Relaxed structures from a DFT study of a single Cu adatom on Cu(111) with In in a quarter of its top layer

They can include metastable forms and reference structures, such as a clean host or a free molecule. Learned potentials proposed many of the starting structures, and made any amorphous part.

A clean slab (Cu60In4), relaxed in r2SCAN+rVV10 with the first 32 atoms held:
64
Lattice="10.0709 0 0 5.0354 8.7217 0 0 0 21.7" pbc="T T F"
Cu 1.259 0.727 2
Cu 3.777 0.727 2
Cu 6.294 0.727 2
Cu 8.812 0.727 2
Cu 2.518 2.907 2
Cu 5.035 2.907 2
Cu 7.553 2.907 2
Cu 10.071 2.907 2
Cu 3.777 5.088 2
Cu 6.294 5.088 2
Cu 8.812 5.088 2
Cu 11.33 5.088 2
Cu 5.035 7.268 2
Cu 7.553 7.268 2
Cu 10.071 7.268 2
Cu 12.589 7.268 2
Cu 2.518 1.454 4.056
Cu 5.035 1.454 4.056
Cu 7.553 1.454 4.056
Cu 10.071 1.454 4.056
Cu 3.777 3.634 4.056
Cu 6.294 3.634 4.056
Cu 8.812 3.634 4.056
Cu 11.33 3.634 4.056
Cu 5.035 5.814 4.056
Cu 7.553 5.814 4.056
Cu 10.071 5.814 4.056
Cu 12.589 5.814 4.056
Cu 6.294 7.995 4.056
Cu 8.812 7.995 4.056
Cu 11.33 7.995 4.056
Cu 13.848 7.995 4.056
Cu 0.008 0.004 6.106
Cu 2.51 0.004 6.106
Cu 5.043 0.004 6.106
Cu 7.546 0.004 6.106
Cu 1.259 2.172 6.106
Cu 3.777 2.18 6.088
Cu 6.294 2.172 6.106
Cu 8.812 2.18 6.088
Cu 2.525 4.365 6.106
Cu 5.028 4.365 6.106
Cu 7.561 4.365 6.106
Cu 10.063 4.365 6.106
Cu 3.777 6.532 6.106
Cu 6.294 6.541 6.088
Cu 8.812 6.532 6.106
Cu 11.33 6.541 6.088
Cu 3.777 0.729 8.121
Cu 8.812 0.729 8.121
Cu 2.52 2.906 8.121
Cu 5.034 2.906 8.121
Cu 7.555 2.906 8.121
Cu 10.069 2.906 8.121
Cu 6.294 5.09 8.121
Cu 11.33 5.09 8.121
Cu 5.037 7.267 8.121
Cu 7.551 7.267 8.121
Cu 10.073 7.267 8.121
Cu 12.587 7.267 8.121
In 1.259 0.727 8.893
In 6.294 0.727 8.893
In 3.777 5.088 8.893
In 8.812 5.088 8.893

A clean slab (Cu60In4), relaxed in PBEsol with the first 32 atoms held:
64
Lattice="10.08 0 0 5.04 8.7295 0 0 0 21.7195" pbc="T T F"
Cu 1.26 0.727 2.002
Cu 3.78 0.727 2.002
Cu 6.3 0.727 2.002
Cu 8.82 0.727 2.002
Cu 2.52 2.91 2.002
Cu 5.04 2.91 2.002
Cu 7.56 2.91 2.002
Cu 10.08 2.91 2.002
Cu 3.78 5.092 2.002
Cu 6.3 5.092 2.002
Cu 8.82 5.092 2.002
Cu 11.34 5.092 2.002
Cu 5.04 7.275 2.002
Cu 7.56 7.275 2.002
Cu 10.08 7.275 2.002
Cu 12.6 7.275 2.002
Cu 2.52 1.455 4.059
Cu 5.04 1.455 4.059
Cu 7.56 1.455 4.059
Cu 10.08 1.455 4.059
Cu 3.78 3.637 4.059
Cu 6.3 3.637 4.059
Cu 8.82 3.637 4.059
Cu 11.34 3.637 4.059
Cu 5.04 5.82 4.059
Cu 7.56 5.82 4.059
Cu 10.08 5.82 4.059
Cu 12.6 5.82 4.059
Cu 6.3 8.002 4.059
Cu 8.82 8.002 4.059
Cu 11.34 8.002 4.059
Cu 13.86 8.002 4.059
Cu 0.007 0.004 6.108
Cu 2.513 0.004 6.108
Cu 5.047 0.004 6.108
Cu 7.553 0.004 6.108
Cu 1.26 2.175 6.108
Cu 3.78 2.182 6.093
Cu 6.3 2.175 6.108
Cu 8.82 2.182 6.093
Cu 2.527 4.369 6.108
Cu 5.033 4.369 6.108
Cu 7.567 4.369 6.108
Cu 10.073 4.369 6.108
Cu 3.78 6.539 6.108
Cu 6.3 6.547 6.093
Cu 8.82 6.539 6.108
Cu 11.34 6.547 6.093
Cu 3.78 0.729 8.126
Cu 8.82 0.729 8.126
Cu 2.522 2.909 8.126
Cu 5.038 2.909 8.126
Cu 7.562 2.909 8.126
Cu 10.078 2.909 8.126
Cu 6.3 5.094 8.126
Cu 11.34 5.094 8.126
Cu 5.042 7.274 8.126
Cu 7.558 7.274 8.126
Cu 10.082 7.274 8.126
Cu 12.598 7.274 8.126
In 1.26 0.727 8.87
In 6.3 0.727 8.87
In 3.78 5.092 8.87
In 8.82 5.092 8.87

A clean slab (Cu60In4), relaxed in RPBE with the first 32 atoms held:
64
Lattice="10.3891 0 0 5.1946 8.9972 0 0 0 22.3857" pbc="T T F"
Cu 1.299 0.75 2.063
Cu 3.896 0.75 2.063
Cu 6.493 0.75 2.063
Cu 9.091 0.75 2.063
Cu 2.597 2.999 2.063
Cu 5.194 2.999 2.063
Cu 7.792 2.999 2.063
Cu 10.389 2.999 2.063
Cu 3.896 5.248 2.063
Cu 6.493 5.248 2.063
Cu 9.091 5.248 2.063
Cu 11.688 5.248 2.063
Cu 5.195 7.498 2.063
Cu 7.792 7.498 2.063
Cu 10.389 7.498 2.063
Cu 12.986 7.498 2.063
Cu 2.597 1.5 4.184
Cu 5.195 1.5 4.184
Cu 7.792 1.5 4.184
Cu 10.389 1.5 4.184
Cu 3.896 3.749 4.184
Cu 6.493 3.749 4.184
Cu 9.091 3.749 4.184
Cu 11.688 3.749 4.184
Cu 5.195 5.998 4.184
Cu 7.792 5.998 4.184
Cu 10.389 5.998 4.184
Cu 12.986 5.998 4.184
Cu 6.493 8.248 4.184
Cu 9.091 8.248 4.184
Cu 11.688 8.248 4.184
Cu 14.285 8.248 4.184
Cu 0.007 0.004 6.289
Cu 2.59 0.004 6.289
Cu 5.202 0.004 6.289
Cu 7.785 0.004 6.289
Cu 1.299 2.241 6.289
Cu 3.896 2.249 6.279
Cu 6.493 2.241 6.289
Cu 9.091 2.249 6.279
Cu 2.604 4.503 6.289
Cu 5.187 4.503 6.289
Cu 7.799 4.503 6.289
Cu 10.382 4.503 6.289
Cu 3.896 6.74 6.289
Cu 6.493 6.748 6.279
Cu 9.091 6.74 6.289
Cu 11.688 6.748 6.279
Cu 3.896 0.752 8.37
Cu 9.091 0.752 8.37
Cu 2.599 2.998 8.37
Cu 5.193 2.998 8.37
Cu 7.794 2.998 8.37
Cu 10.388 2.998 8.37
Cu 6.493 5.25 8.37
Cu 11.688 5.25 8.37
Cu 5.196 7.497 8.37
Cu 7.79 7.497 8.37
Cu 10.391 7.497 8.37
Cu 12.985 7.497 8.37
In 1.299 0.75 9.171
In 6.493 0.75 9.171
In 3.896 5.248 9.171
In 9.091 5.248 9.171
